Relaxed crystal structures

GaAlN2 (P-4m2), relaxed in r2SCAN:
{"group": "P-4m2", "cell": {"a": 3.14, "c": 4.424}, "sites": [["Al", "1a", 0, 0, 0], ["Ga", "1c", 0.5, 0.5, 0.5], ["N", "2g", 0, 0.5, 0.2384]]}

GaSiCN (P3m1), relaxed in r2SCAN:
{"group": "P3m1", "cell": {"a": 3.117, "c": 5.121}, "sites": [["Ga", "1a", 0, 0, 0], ["C", "1a", 0, 0, 0.3918], ["Si", "1b", "1/3", "2/3", 0.5026], ["N", "1b", "1/3", "2/3", 0.8513]]}

GaSi4C4N (R3m), relaxed in r2SCAN:
{"group": "R3m", "cell": {"a": 3.093, "c": 38.034}, "sites": [["Si", "3a", 0, 0, 0], ["N", "3a", 0, 0, 0.0463], ["Ga", "3a", 0, 0, 0.4006], ["C", "3a", 0, 0, 0.4528], ["Si", "3a", 0, 0, 0.1352], ["C", "3a", 0, 0, 0.1851], ["Si", "3a", 0, 0, 0.8679], ["C", "3a", 0, 0, 0.9179], ["Si", "3a", 0, 0, 0.6008], ["C", "3a", 0, 0, 0.6508]]}

GaSi4C4N (R3m), relaxed in HSEsol:
{"group": "R3m", "cell": {"a": 3.077, "c": 37.811}, "sites": [["Si", "3a", 0, 0, 0], ["N", "3a", 0, 0, 0.0464], ["Ga", "3a", 0, 0, 0.4005], ["C", "3a", 0, 0, 0.4526], ["Si", "3a", 0, 0, 0.135], ["C", "3a", 0, 0, 0.1851], ["Si", "3a", 0, 0, 0.8678], ["C", "3a", 0, 0, 0.9179], ["Si", "3a", 0, 0, 0.6007], ["C", "3a", 0, 0, 0.6509]]}

GaAl3N4 (P-43m), relaxed in r2SCAN:
{"group": "P-43m", "cell": {"a": 4.401}, "sites": [["Ga", "1a", 0, 0, 0], ["Al", "3c", 0, 0.5, 0.5], ["N", "4e", 0.2559, 0.2559, 0.2559]]}

GaN (P63mc), relaxed in r2SCAN:
{"group": "P6_3mc", "cell": {"a": 3.186, "c": 10.393}, "sites": [["Ga", "2a", 0, 0, 0], ["Ga", "2b", "1/3", "2/3", 0.2503], ["N", "2a", 0, 0, 0.1879], ["N", "2b", "1/3", "2/3", 0.4381]]}

GaN (R3m), relaxed in r2SCAN:
{"group": "R3m", "cell": {"a": 3.187, "c": 23.376}, "sites": [["Ga", "3a", 0, 0, 0], ["Ga", "3a", 0, 0, 0.2223], ["Ga", "3a", 0, 0, 0.7779], ["N", "3a", 0, 0, 0.0836], ["N", "3a", 0, 0, 0.3059], ["N", "3a", 0, 0, 0.8615]]}

GaN (P42/mnm), relaxed in r2SCAN:
{"group": "P4_2/mnm", "cell": {"a": 5.476, "c": 3.187}, "sites": [["Ga", "4g", 0.3207, 0.6793, 0], ["N", "4f", 0.3173, 0.3173, 0]]}
